Relaxed structures from a DFT study of F on O's site in amorphous In-Zn oxide (In:Zn = 1:2)

They can include metastable forms and reference structures, such as a clean host or a free molecule. Learned potentials proposed many of the starting structures, and made any amorphous part.

A periodic cell (FIn24O83Zn48, charge +1), relaxed in r2SCAN:
156
Lattice="12.459 0 0 0 12.459 0 0 0 12.459" pbc="T T T"
Zn 1.739 4.016 0.117
In 12.368 6.803 0.12
In 5.4 3.656 0.185
Zn 3.474 6.765 0.175
Zn 1.676 10.916 0.278
O 8.021 11.719 0.318
Zn 12.049 1.931 0.448
Zn 8.338 2.3 0.404
O 10.225 3.123 0.65
Zn 2.96 1.634 0.736
Zn 4.736 9.54 0.732
Zn 7.945 9.714 0.832
O 7.36 3.937 0.975
Zn 11.633 9.529 1.021
In 9.26 5.037 1.133
O 8.324 6.943 1.086
In 9.992 12.194 1.125
O 5.21 11.395 1.182
O 0.021 11.222 1.258
O 1.365 2.549 1.412
O 11.274 5.617 1.383
Zn 6.707 0.235 1.513
In 6.239 6.861 1.519
O 2.899 9.915 1.459
O 9.765 10.078 1.522
O 6.373 8.934 1.726
O 0.327 8.093 1.824
O 3.942 7.078 2.032
O 11.435 1.04 2.056
O 8.657 1.263 2.071
O 4.927 3.768 2.347
Zn 2.243 8.3 2.318
O 3.556 1.099 2.556
In 3.709 11.486 2.704
In 10.32 2.694 2.809
Zn 3.738 5.24 2.827
Zn 6.89 4.14 2.937
Zn 12.271 5.253 2.923
O 1.781 5 3.017
O 9.026 4.456 3.205
In 0.107 12.016 3.158
In 1.49 2.868 3.428
O 6.815 6.115 3.384
Zn 9.328 9.986 3.389
O 6.419 0.488 3.503
Zn 11.655 8.217 3.56
Zn 6.277 9.245 3.606
Zn 8.712 6.48 3.804
O 10.057 11.801 3.769
In 4.909 2.116 3.895
O 11.943 3.551 3.898
O 2.04 11.412 4.044
O 9.654 8.149 4.112
O 12.058 10.061 4.104
In 8.427 0.563 4.214
O 4.731 10.406 4.165
O 2.177 8.227 4.279
O 12.236 6.58 4.4
O 0.645 1.142 4.492
O 7.676 10.237 4.497
Zn 1.873 6.284 4.566
O 9.681 2.166 4.846
O 6.511 3.38 4.772
O 3.872 5.636 4.761
O 2.992 2.721 4.872
Zn 3.874 8.75 4.921
Zn 5.684 6.181 4.976
Zn 1.312 9.863 5.036
O 5.707 8.122 5.112
Zn 2.482 0.559 5.2
Zn 8.527 3.739 5.245
Zn 11.003 11.12 5.353
In 6.022 11.613 5.377
O 4.633 0.758 5.607
O 9.072 5.694 5.65
In 11.666 2.072 5.762
Zn 8.627 9.016 5.754
Zn 3.322 4.303 6.03
In 11.141 5.883 5.958
O 7.8 0.057 6.189
O 1.693 5.615 6.482
O 11.441 0.031 6.65
O 10.033 10.022 6.631
Zn 6.073 3.901 6.723
O 11.325 3.996 6.794
O 6.101 5.901 6.909
O 3.513 8.576 6.943
O 0.891 9.474 6.883
O 2.543 12.253 7.057
O 7.952 3.416 7.202
In 5.645 8.383 7.201
O 5.394 10.618 7.191
O 7.81 8.208 7.315
O 0.704 2.174 7.352
Zn 0.849 4.13 7.379
In 1.643 7.553 7.357
Zn 7.686 1.5 7.478
O 4.344 3.45 7.471
In 8.068 6.128 7.451
O 11.661 7.165 7.525
Zn 3.278 10.491 7.47
Zn 0.7 0.134 7.596
In 4.135 1.31 7.564
Zn 11.536 9.178 7.551
In 9.735 11.676 7.931
Zn 9.914 3.344 8.06
O 9.393 1.188 8.435
O 6.09 1.066 8.563
Zn 6.29 11.57 8.616
O 9.315 5.16 8.756
O 11.21 10.566 9.111
O 8.096 10.922 9.111
O 1.657 4.154 9.176
Zn 10.867 6.424 9.208
Zn 7.99 8.935 9.223
O 5.824 8.519 9.273
O 3.351 1.65 9.446
O 1.44 7.679 9.385
O 3.091 10.627 9.464
O 0.729 0.35 9.578
In 0.531 2.43 9.586
O 10.93 3 9.694
In 3.792 3.711 9.705
O 9.693 7.969 9.652
O 3.668 5.774 9.854
F 7.216 6.317 9.938
Zn 1.758 9.377 10.024
Zn 2.603 12.456 10.124
Zn 1.607 5.892 10.151
Zn 9.9 1.427 10.327
In 7.984 4.294 10.271
Zn 4.688 9.807 10.255
Zn 6.359 1.701 10.417
O 5.934 3.698 10.405
In 5.232 6.886 10.449
Zn 11.125 9.18 10.395
O 5.713 11.426 10.571
Zn 12.015 11.701 10.639
O 12.018 5.882 10.656
O 8.238 2.282 10.905
Zn 7.624 11.088 11.024
Zn 11.116 4.202 11.276
O 0.571 10.135 11.281
O 7.761 9.084 11.416
O 9.349 5.3 11.481
O 0.322 3.087 11.571
In 9.037 7.432 11.618
O 10.829 0.378 11.674
O 4.238 8.435 11.655
O 3.457 3.238 11.97
Zn 4.777 12.371 12.008
O 10.96 8.307 12.079
O 2.803 12.442 12.091
O 1.81 5.947 12.246
O 5.92 1.498 12.4
O 5.339 5.89 12.363

A periodic cell (FIn24O83Zn48, charge +1), relaxed in HSE06:
156
Lattice="12.459 0 0 0 12.459 0 0 0 12.459" pbc="T T T"
Zn 1.731 4.001 0.099
In 12.359 6.797 0.138
In 5.392 3.657 0.182
Zn 3.471 6.749 0.169
Zn 1.696 10.916 0.276
O 8.015 11.719 0.315
Zn 12.039 1.924 0.45
Zn 8.317 2.312 0.406
Zn 2.964 1.628 0.739
O 10.212 3.118 0.662
Zn 4.733 9.512 0.75
Zn 7.94 9.724 0.843
O 7.349 3.953 0.962
Zn 11.641 9.542 1.034
In 9.263 5.027 1.137
O 8.33 6.924 1.1
In 9.972 12.204 1.113
O 5.209 11.376 1.183
O 0.056 11.222 1.268
O 1.361 2.535 1.41
O 11.274 5.601 1.381
Zn 6.695 0.227 1.512
In 6.247 6.851 1.508
O 2.905 9.91 1.47
O 9.768 10.105 1.526
O 6.376 8.913 1.736
O 0.317 8.087 1.833
O 3.93 7.07 2.021
O 11.417 1.018 2.051
O 8.652 1.259 2.064
O 4.921 3.759 2.335
Zn 2.237 8.295 2.323
O 3.578 1.076 2.549
In 3.712 11.475 2.703
In 10.315 2.676 2.801
Zn 3.731 5.236 2.828
Zn 6.878 4.146 2.929
Zn 12.261 5.245 2.934
O 1.772 4.986 3.028
O 9.021 4.446 3.196
In 0.109 12.014 3.154
In 1.473 2.864 3.419
O 6.803 6.12 3.374
Zn 9.338 9.997 3.397
O 6.423 0.491 3.496
Zn 11.652 8.216 3.575
Zn 6.277 9.242 3.616
Zn 8.704 6.484 3.792
O 10.041 11.81 3.788
In 4.907 2.109 3.881
O 11.935 3.529 3.878
O 2.041 11.417 4.037
O 9.652 8.155 4.114
O 12.043 10.08 4.106
In 8.423 0.571 4.204
O 4.734 10.411 4.166
O 2.182 8.222 4.284
O 12.223 6.57 4.41
O 0.633 1.138 4.483
O 7.673 10.23 4.498
Zn 1.869 6.274 4.569
O 9.692 2.157 4.828
O 2.985 2.713 4.84
O 6.503 3.365 4.751
O 3.871 5.631 4.756
Zn 3.877 8.753 4.925
Zn 5.678 6.184 4.981
Zn 1.3 9.858 5.018
O 5.706 8.121 5.13
Zn 2.488 0.565 5.187
Zn 8.532 3.733 5.216
Zn 10.992 11.147 5.365
In 6.02 11.629 5.359
O 4.635 0.765 5.598
O 9.076 5.699 5.639
In 11.664 2.073 5.754
Zn 8.634 9.036 5.763
Zn 3.336 4.286 6.01
In 11.128 5.896 5.964
O 7.775 0.067 6.148
O 1.706 5.634 6.495
O 10.044 10.03 6.646
O 11.453 0.045 6.662
Zn 6.1 3.875 6.712
O 11.317 4.009 6.776
O 6.12 5.86 6.893
O 3.532 8.609 6.943
O 0.888 9.431 6.86
O 2.557 12.283 7.057
O 7.99 3.382 7.163
In 5.659 8.438 7.196
O 5.412 10.643 7.187
O 0.677 2.203 7.35
In 1.696 7.563 7.35
O 7.807 8.2 7.316
Zn 0.834 4.157 7.387
In 8.063 6.13 7.417
Zn 7.731 1.472 7.47
O 4.354 3.44 7.456
O 11.608 7.145 7.538
Zn 11.543 9.147 7.538
Zn 3.307 10.527 7.482
Zn 0.717 0.177 7.597
In 4.173 1.313 7.556
Zn 9.895 3.385 8.049
In 9.786 11.642 7.982
O 6.119 1.069 8.549
O 9.401 1.128 8.46
Zn 6.331 11.58 8.616
O 9.248 5.173 8.768
O 11.244 10.546 9.125
O 8.116 10.894 9.116
O 1.649 4.142 9.186
Zn 10.83 6.42 9.222
Zn 7.99 8.911 9.239
O 5.808 8.502 9.261
O 3.43 1.643 9.444
O 1.466 7.677 9.36
O 3.085 10.633 9.464
O 0.736 0.39 9.585
In 0.485 2.454 9.579
O 10.905 3.023 9.679
In 3.786 3.705 9.701
O 9.691 7.973 9.694
O 3.668 5.756 9.868
F 7.202 6.342 10.019
Zn 1.748 9.381 10.012
Zn 2.611 0.023 10.12
Zn 1.597 5.897 10.155
Zn 4.684 9.803 10.247
Zn 9.885 1.447 10.335
In 7.964 4.325 10.31
Zn 6.355 1.728 10.403
O 5.927 3.715 10.411
In 5.212 6.887 10.448
Zn 11.133 9.17 10.418
O 5.716 11.414 10.559
Zn 12.037 11.713 10.638
O 12.009 5.899 10.665
O 8.231 2.316 10.902
Zn 7.612 11.058 11.028
Zn 11.11 4.216 11.277
O 0.577 10.137 11.282
O 7.764 9.071 11.441
O 9.349 5.311 11.494
O 0.298 3.084 11.566
O 4.239 8.431 11.647
O 10.82 0.371 11.669
In 9.047 7.438 11.652
O 3.458 3.239 11.971
Zn 4.797 12.357 12.01
O 10.966 8.303 12.105
O 2.821 12.441 12.084
O 1.793 5.946 12.251
O 5.918 1.504 12.393
O 5.337 5.894 12.367

A periodic cell (In24O84Zn48), relaxed in r2SCAN:
156
Lattice="12.459 0 0 0 12.459 0 0 0 12.459" pbc="T T T"
Zn 1.741 4.014 0.132
Zn 3.527 6.703 0.074
In 12.336 6.789 0.079
In 5.42 3.611 0.199
Zn 1.691 10.885 0.271
O 8.037 11.65 0.316
Zn 8.359 2.283 0.402
Zn 12.012 1.961 0.457
Zn 2.947 1.61 0.734
O 10.221 3.066 0.728
Zn 4.785 9.504 0.726
Zn 8.053 9.572 0.772
O 8.304 6.898 0.922
Zn 11.633 9.499 0.937
O 7.387 3.902 0.998
In 9.296 5.025 1.116
In 9.987 12.17 1.119
O 0.038 11.186 1.245
O 5.228 11.368 1.194
O 1.348 2.526 1.407
O 11.304 5.59 1.379
O 2.926 9.877 1.429
Zn 6.746 0.181 1.527
In 6.258 6.827 1.493
O 9.803 10.051 1.535
O 6.433 8.9 1.71
O 0.32 8.08 1.784
O 3.933 7.042 1.979
O 11.427 1.002 2.065
O 8.629 1.204 2.079
Zn 2.254 8.238 2.255
O 4.945 3.734 2.364
O 3.542 1.077 2.561
In 3.707 11.458 2.684
In 10.305 2.663 2.841
Zn 3.755 5.229 2.807
Zn 6.923 4.119 2.949
Zn 12.28 5.208 2.921
O 1.793 4.964 3.015
In 0.105 11.981 3.143
O 9.057 4.473 3.219
In 1.51 2.831 3.422
O 6.837 6.1 3.365
Zn 9.345 9.973 3.395
O 6.413 0.47 3.528
Zn 11.662 8.183 3.519
Zn 6.303 9.24 3.582
O 10.061 11.789 3.795
In 4.915 2.103 3.902
O 11.96 3.502 3.894
Zn 8.718 6.432 3.869
O 2.043 11.373 4.025
O 9.655 8.119 4.109
O 12.051 10.029 4.096
O 4.738 10.385 4.141
In 8.424 0.54 4.24
O 2.168 8.194 4.233
O 12.218 6.545 4.39
O 0.664 1.1 4.486
Zn 1.875 6.253 4.549
O 7.688 10.238 4.491
O 3.899 5.626 4.742
O 6.529 3.377 4.792
O 9.665 2.163 4.875
O 3.006 2.716 4.872
Zn 3.875 8.713 4.863
Zn 5.719 6.16 4.97
Zn 1.312 9.824 5.012
O 5.71 8.105 5.071
Zn 2.491 0.513 5.191
Zn 8.514 3.738 5.328
Zn 11.026 11.1 5.36
In 6.007 11.598 5.377
O 4.615 0.746 5.614
O 9.019 5.69 5.74
Zn 8.634 8.993 5.741
In 11.697 2.057 5.75
Zn 3.333 4.303 6.021
In 11.094 5.871 5.951
O 7.783 0.046 6.214
O 1.72 5.591 6.462
O 10.033 10.014 6.628
O 11.437 0.027 6.65
Zn 6.072 3.927 6.751
O 11.36 3.975 6.754
O 6.11 5.918 6.911
O 3.497 8.556 6.879
O 0.897 9.502 6.878
O 2.539 12.229 7.056
In 5.627 8.352 7.165
O 5.366 10.602 7.17
O 0.756 2.152 7.331
O 7.91 3.4 7.287
In 1.626 7.544 7.307
O 7.79 8.226 7.284
Zn 0.851 4.119 7.378
Zn 7.638 1.485 7.514
O 4.34 3.449 7.481
O 11.741 7.176 7.458
Zn 3.262 10.456 7.454
Zn 0.694 0.11 7.596
In 4.085 1.317 7.567
In 8.044 6.164 7.644
Zn 11.539 9.189 7.558
In 9.702 11.675 7.913
Zn 9.966 3.297 8.05
O 9.37 1.186 8.429
O 6.026 1.032 8.586
Zn 6.236 11.53 8.623
O 9.477 5.112 8.701
Zn 10.948 6.428 9.131
O 11.179 10.567 9.118
O 8.067 10.938 9.094
O 1.692 4.176 9.16
O 5.805 8.526 9.224
Zn 7.953 8.945 9.181
O 1.517 7.668 9.337
O 3.204 1.676 9.424
O 9.719 7.954 9.506
O 3.079 10.588 9.456
O 0.737 0.287 9.577
In 0.68 2.38 9.587
O 11.051 2.903 9.626
In 3.814 3.714 9.727
O 7.358 6.286 9.892
O 3.723 5.774 9.978
Zn 1.691 9.374 9.989
Zn 2.619 12.406 10.121
In 7.98 4.3 10.229
Zn 1.668 5.909 10.15
Zn 9.932 1.427 10.312
Zn 4.656 9.73 10.257
Zn 6.393 1.671 10.428
O 5.907 3.62 10.416
In 5.422 6.801 10.415
Zn 11.002 9.184 10.393
O 12.081 5.906 10.59
O 5.683 11.37 10.577
Zn 12.001 11.68 10.649
O 8.266 2.291 10.89
Zn 7.603 11.059 11.023
Zn 11.191 4.201 11.111
O 7.828 9.07 11.338
O 0.555 10.108 11.293
In 8.925 7.259 11.383
O 9.467 5.165 11.46
O 0.337 3.084 11.559
O 10.823 0.366 11.677
O 4.376 8.359 11.663
O 3.458 3.203 11.999
O 10.876 8.248 12.031
Zn 4.796 12.342 12.022
O 2.819 12.416 12.087
O 1.801 5.94 12.258
O 5.957 1.455 12.408
O 5.366 5.807 12.382

A periodic cell (FIn24O83Zn48, charge -1), relaxed in r2SCAN:
156
Lattice="12.459 0 0 0 12.459 0 0 0 12.459" pbc="T T T"
O 5.73 1.549 0.177
In 5.372 3.664 0.176
Zn 1.576 3.988 0.19
In 12.336 6.832 0.16
Zn 8.428 2.348 0.253
Zn 1.853 11.018 0.316
Zn 11.964 1.827 0.458
O 8.526 6.907 0.649
O 7.96 11.796 0.637
O 10.286 2.973 0.719
Zn 2.938 1.673 0.763
O 7.388 3.981 0.84
Zn 6.879 10.209 0.776
In 9.405 4.972 0.877
Zn 4.361 9.062 0.97
O 5.133 11.087 1.018
Zn 11.879 9.684 1.113
O 0.197 11.385 1.233
O 11.363 5.531 1.345
In 6.56 6.709 1.302
O 9.899 9.94 1.401
In 9.903 12.198 1.357
Zn 6.703 0.562 1.543
O 1.271 2.505 1.471
O 2.755 9.929 1.656
O 3.639 7.136 1.816
O 6.193 8.69 1.798
O 0.204 8.09 1.94
O 8.55 1.469 2.124
O 11.384 0.999 2.226
O 4.93 3.856 2.373
Zn 2.095 8.222 2.402
O 3.527 1.034 2.538
Zn 3.684 5.344 2.722
In 3.874 11.436 2.746
Zn 7.073 4.03 2.803
In 10.305 2.75 2.878
O 9.143 4.578 2.966
O 1.726 5.055 3.044
Zn 12.191 5.32 3.014
In 0.33 12.123 3.145
O 6.917 6.092 3.235
Zn 9.034 9.923 3.174
O 6.166 0.221 3.396
In 1.484 2.946 3.475
Zn 11.56 8.332 3.643
O 9.61 11.775 3.61
Zn 8.861 6.382 3.742
Zn 6.169 8.937 3.705
In 4.9 2.094 3.821
O 11.945 3.6 3.984
O 9.595 8.175 4.012
O 12.029 10.239 4.072
O 2.141 11.445 4.084
In 8.164 0.858 4.169
O 4.688 10.21 4.236
O 6.925 2.75 4.27
O 2.117 8.235 4.378
O 12.181 6.66 4.473
O 7.534 10.039 4.475
O 0.729 1.217 4.551
Zn 1.809 6.29 4.633
O 3.827 5.727 4.706
O 3.081 2.826 4.838
Zn 5.702 6.033 4.78
O 9.673 2.255 4.923
Zn 1.295 9.936 5.013
Zn 3.833 8.573 5.075
Zn 10.739 11.311 5.127
Zn 2.547 0.576 5.218
O 5.666 7.907 5.309
In 5.98 11.534 5.335
Zn 8.305 3.723 5.421
O 4.598 0.764 5.605
O 9.231 5.667 5.558
Zn 8.63 9.013 5.717
In 11.645 2.132 5.815
Zn 3.471 4.368 6.013
O 6.685 4.944 6.006
O 7.709 0.055 6.063
In 11.201 5.921 6.104
O 11.429 0.024 6.543
O 10.058 10.056 6.509
O 1.702 5.714 6.575
O 11.388 4.048 6.92
O 0.967 9.567 6.878
In 7.931 6.167 7.129
O 3.521 8.576 7.102
O 2.548 12.244 7.089
O 5.42 10.664 7.225
O 0.783 2.176 7.311
O 7.818 8.22 7.301
In 5.667 8.522 7.346
O 8.046 3.265 7.45
Zn 0.901 4.145 7.401
Zn 11.598 9.309 7.417
Zn 0.669 0.086 7.509
Zn 7.816 1.331 7.489
Zn 6.163 3.765 7.492
In 1.619 7.648 7.477
In 4.053 1.344 7.587
O 4.29 3.516 7.572
O 11.714 7.318 7.605
Zn 3.282 10.507 7.571
F 5.714 6.31 7.973
In 9.846 11.518 8.015
Zn 9.856 3.615 8.225
O 9.435 0.97 8.474
O 6.035 1.146 8.46
O 9.328 5.545 8.536
Zn 6.327 11.645 8.642
O 8.12 10.941 9.132
O 1.597 4.219 9.232
O 11.258 10.333 9.171
Zn 10.766 6.765 9.271
O 3.047 1.684 9.407
O 5.944 8.557 9.427
O 0.648 0.222 9.498
In 0.656 2.311 9.536
Zn 7.93 9.023 9.486
O 3.392 10.651 9.527
O 10.998 2.851 9.558
O 1.34 7.887 9.56
In 3.63 3.71 9.873
Zn 2.539 12.334 10.094
Zn 1.488 5.946 10.181
O 3.589 5.863 10.169
In 5.512 6.566 10.223
O 9.298 7.78 10.162
Zn 12.235 8.997 10.223
Zn 9.937 1.382 10.319
Zn 6.455 1.853 10.311
O 5.68 3.595 10.393
In 8.147 5.902 10.37
Zn 2.491 9.188 10.47
Zn 5.056 9.909 10.486
O 11.931 5.994 10.614
O 5.857 11.668 10.603
Zn 12.021 11.626 10.711
Zn 11.242 4.157 11.013
O 8.137 1.332 11.082
Zn 7.826 11.699 11.081
O 0.995 10.286 11.174
O 9.399 4.644 11.285
O 0.302 2.978 11.526
O 7.636 9.587 11.544
O 4.01 8.523 11.564
O 10.843 0.283 11.772
O 11.404 8.58 11.944
Zn 4.782 12.402 12.043
O 2.839 0.08 12.052
O 3.347 3.309 12.078
O 1.683 5.894 12.248
In 9.321 8.611 12.194
Zn 3.475 6.6 12.337
O 5.325 5.872 12.377

A periodic cell (FIn24O83Zn48, charge -1), relaxed in HSE06:
156
Lattice="12.459 0 0 0 12.459 0 0 0 12.459" pbc="T T T"
O 5.726 1.551 0.19
In 5.375 3.663 0.178
Zn 1.576 3.972 0.168
In 12.332 6.824 0.164
Zn 8.424 2.359 0.261
Zn 1.864 11.027 0.316
Zn 11.954 1.819 0.456
O 7.961 11.79 0.645
O 10.285 2.983 0.73
O 8.535 6.914 0.695
Zn 2.952 1.67 0.769
O 7.385 3.988 0.84
Zn 6.868 10.201 0.771
In 9.403 4.976 0.896
Zn 4.353 9.044 0.976
O 5.136 11.084 1.037
Zn 11.879 9.692 1.098
O 0.218 11.384 1.244
In 6.566 6.71 1.298
O 11.35 5.55 1.355
O 9.903 9.951 1.392
In 9.891 12.199 1.365
Zn 6.701 0.55 1.548
O 1.28 2.496 1.468
O 2.76 9.93 1.659
O 3.62 7.123 1.807
O 6.182 8.678 1.8
O 0.2 8.095 1.928
O 8.554 1.466 2.123
O 11.373 0.985 2.221
O 4.925 3.84 2.366
Zn 2.089 8.222 2.399
O 3.551 1.01 2.536
Zn 3.678 5.334 2.725
In 3.86 11.423 2.746
Zn 7.061 4.035 2.8
In 10.3 2.74 2.871
O 9.141 4.569 2.973
Zn 12.195 5.311 3.019
O 1.724 5.038 3.068
In 0.323 12.121 3.144
O 6.908 6.094 3.227
Zn 9.051 9.931 3.18
O 6.186 0.234 3.408
In 1.472 2.936 3.463
Zn 11.554 8.328 3.63
O 9.603 11.785 3.614
Zn 8.852 6.382 3.744
Zn 6.163 8.954 3.707
In 4.909 2.077 3.809
O 11.942 3.579 3.963
O 9.593 8.182 4.01
O 12.013 10.253 4.066
O 2.131 11.448 4.079
In 8.165 0.868 4.165
O 4.689 10.234 4.24
O 6.918 2.756 4.268
O 2.126 8.234 4.373
O 0.72 1.216 4.538
O 12.176 6.659 4.469
O 7.53 10.046 4.469
Zn 1.818 6.288 4.644
O 3.835 5.701 4.708
O 3.078 2.795 4.805
Zn 5.704 6.053 4.786
O 9.683 2.251 4.909
Zn 1.275 9.929 4.995
Zn 3.827 8.611 5.087
Zn 10.732 11.328 5.14
Zn 2.555 0.579 5.205
O 5.649 7.922 5.31
In 5.988 11.545 5.332
Zn 8.318 3.729 5.405
O 4.612 0.767 5.607
O 9.25 5.687 5.562
Zn 8.624 9.035 5.718
In 11.65 2.137 5.799
O 7.705 0.064 6.045
Zn 3.503 4.32 5.977
O 6.712 4.97 6.001
In 11.212 5.94 6.103
O 11.435 0.045 6.543
O 10.051 10.073 6.521
O 1.673 5.751 6.588
O 11.387 4.064 6.896
O 0.944 9.539 6.854
In 7.949 6.183 7.118
O 3.522 8.6 7.107
O 2.559 12.264 7.084
O 5.439 10.661 7.222
O 0.76 2.201 7.312
O 7.803 8.216 7.284
In 5.666 8.52 7.346
O 8.056 3.251 7.42
Zn 0.892 4.17 7.41
Zn 11.585 9.296 7.415
Zn 0.68 0.122 7.508
Zn 7.838 1.32 7.484
O 4.312 3.498 7.546
Zn 6.179 3.778 7.46
In 1.627 7.669 7.476
In 4.087 1.342 7.583
O 11.674 7.315 7.616
Zn 3.321 10.538 7.579
F 5.713 6.307 7.966
In 9.856 11.499 8.041
Zn 9.857 3.628 8.201
O 9.438 0.935 8.49
O 6.054 1.13 8.46
O 9.293 5.537 8.546
Zn 6.348 11.634 8.65
O 8.133 10.924 9.147
O 1.603 4.207 9.238
O 11.272 10.333 9.171
Zn 10.745 6.745 9.278
O 3.087 1.688 9.387
O 5.932 8.536 9.425
O 0.658 0.255 9.503
In 0.621 2.331 9.527
O 1.34 7.883 9.546
Zn 7.91 9.014 9.526
O 3.384 10.661 9.53
O 10.979 2.865 9.555
In 3.63 3.695 9.884
Zn 2.551 12.364 10.094
O 3.601 5.842 10.174
Zn 1.486 5.943 10.185
In 5.517 6.535 10.215
O 9.283 7.762 10.183
Zn 12.238 8.999 10.236
Zn 9.929 1.385 10.324
Zn 6.459 1.858 10.302
O 5.669 3.588 10.405
In 8.139 5.893 10.374
Zn 2.478 9.197 10.461
Zn 5.038 9.891 10.478
O 11.93 5.995 10.618
O 5.859 11.64 10.61
Zn 12.036 11.638 10.706
Zn 11.228 4.163 11.02
O 8.133 1.337 11.09
Zn 7.823 11.697 11.093
O 0.987 10.284 11.186
O 9.393 4.669 11.311
O 0.289 2.972 11.518
O 3.986 8.531 11.568
O 7.653 9.571 11.564
O 10.842 0.279 11.772
O 11.396 8.559 11.944
O 2.857 0.081 12.05
O 3.354 3.309 12.079
Zn 4.801 12.391 12.056
O 1.673 5.892 12.247
In 9.325 8.592 12.211
Zn 3.476 6.595 12.327
O 5.332 5.872 12.389

A periodic cell (In24O84Zn48), relaxed in r2SCAN:
156
Lattice="12.459 0 0 0 12.459 0 0 0 12.459" pbc="T T T"
In 12.372 6.846 0.046
Zn 1.713 4.021 0.136
Zn 3.546 6.685 0.088
Zn 1.708 10.85 0.242
In 5.379 3.581 0.309
O 8.04 11.635 0.312
Zn 11.978 1.929 0.433
Zn 8.38 2.312 0.367
Zn 2.892 1.569 0.695
O 10.242 3.059 0.725
Zn 4.803 9.458 0.703
Zn 8.057 9.539 0.768
O 7.395 3.948 0.906
O 8.323 6.899 0.91
Zn 11.611 9.532 0.944
In 9.378 5.052 1.069
O 5.215 11.343 1.089
O 0.065 11.206 1.212
In 9.933 12.188 1.231
O 11.418 5.531 1.279
O 1.345 2.53 1.398
O 2.942 9.85 1.402
Zn 6.748 0.091 1.495
In 6.289 6.75 1.507
O 9.788 10.039 1.563
O 6.435 8.842 1.704
O 0.308 8.111 1.782
O 8.544 1.278 2.028
O 3.968 7.032 1.983
O 11.42 1.006 2.103
Zn 2.252 8.243 2.258
O 4.975 3.716 2.413
O 3.538 1.043 2.504
In 3.772 11.427 2.659
Zn 3.806 5.239 2.843
In 10.355 2.72 2.855
Zn 7.077 4.027 2.88
Zn 12.321 5.24 2.884
O 1.839 4.98 3.004
O 9.177 4.562 3.126
In 0.211 12.011 3.093
O 6.299 0.272 3.429
In 1.565 2.846 3.413
O 6.843 5.991 3.403
Zn 9.189 10.021 3.393
Zn 11.618 8.248 3.522
Zn 6.255 9.105 3.588
O 9.773 11.881 3.727
Zn 8.741 6.422 3.847
In 4.955 2.016 3.855
O 12.03 3.538 3.897
O 2.08 11.347 3.988
O 9.636 8.133 4.088
O 11.993 10.138 4.066
O 4.715 10.287 4.122
In 8.229 0.847 4.202
O 2.131 8.183 4.229
O 12.193 6.573 4.345
O 6.957 2.834 4.41
O 0.724 1.112 4.47
Zn 1.868 6.241 4.544
O 7.594 10.103 4.541
O 3.085 2.71 4.83
O 3.946 5.621 4.766
O 9.729 2.246 4.887
Zn 3.854 8.637 4.874
Zn 1.261 9.838 4.975
Zn 5.782 6.064 5.075
O 5.683 8.002 5.104
Zn 2.532 0.473 5.163
Zn 10.847 11.257 5.219
In 6.027 11.513 5.338
Zn 8.433 3.721 5.439
O 4.618 0.686 5.585
In 11.732 2.078 5.726
O 9.009 5.661 5.73
Zn 8.666 8.965 5.741
In 11.106 5.837 5.905
Zn 3.404 4.28 6.002
O 7.752 0.071 6.146
O 1.717 5.591 6.436
O 11.421 0.057 6.594
O 10.038 10.068 6.56
O 11.382 3.977 6.771
O 0.903 9.515 6.848
O 3.486 8.533 6.882
O 6.139 5.889 7.039
O 2.528 12.21 7.04
In 5.621 8.346 7.176
O 5.361 10.571 7.157
O 0.779 2.146 7.317
O 7.859 3.392 7.341
In 1.6 7.545 7.272
O 7.797 8.249 7.29
Zn 0.884 4.117 7.363
O 11.719 7.198 7.394
Zn 3.254 10.437 7.431
In 4.065 1.299 7.536
Zn 7.616 1.462 7.469
O 4.239 3.431 7.52
Zn 11.533 9.233 7.476
Zn 0.673 0.086 7.552
In 8.119 6.225 7.645
Zn 6.041 4.059 7.797
In 9.708 11.689 7.888
Zn 9.973 3.277 8.042
O 9.35 1.192 8.426
O 5.998 1.012 8.535
Zn 6.225 11.516 8.602
O 9.514 5.12 8.68
Zn 10.992 6.456 9.096
O 11.174 10.583 9.087
O 8.07 10.954 9.076
O 1.645 4.171 9.174
O 5.812 8.502 9.228
Zn 7.952 8.965 9.187
O 1.504 7.671 9.301
O 3.184 1.636 9.417
O 3.08 10.564 9.436
O 0.697 0.26 9.542
O 9.731 7.959 9.477
In 0.649 2.35 9.556
O 11.031 2.896 9.639
In 3.71 3.677 9.763
O 5.982 3.697 9.861
O 7.402 6.31 9.941
Zn 1.662 9.38 9.945
O 3.726 5.749 9.953
Zn 1.685 5.929 10.133
Zn 2.579 12.37 10.081
In 8.071 4.331 10.218
Zn 4.651 9.701 10.249
Zn 9.909 1.417 10.321
Zn 6.377 1.753 10.326
In 5.433 6.761 10.405
Zn 11.009 9.198 10.361
O 5.681 11.342 10.545
O 12.111 5.938 10.564
Zn 11.965 11.694 10.666
O 8.244 2.327 10.871
Zn 7.599 11.07 11.011
Zn 11.265 4.223 11.093
O 7.85 9.088 11.326
O 0.544 10.113 11.263
O 9.545 5.196 11.435
In 8.944 7.279 11.367
O 0.357 3.044 11.543
O 4.395 8.31 11.647
O 10.794 0.375 11.717
Zn 4.78 12.359 11.944
O 3.466 3.221 11.976
O 10.881 8.278 12.015
O 2.799 12.403 12.044
O 1.819 5.942 12.246
O 5.891 1.523 12.255
O 5.364 5.738 12.376
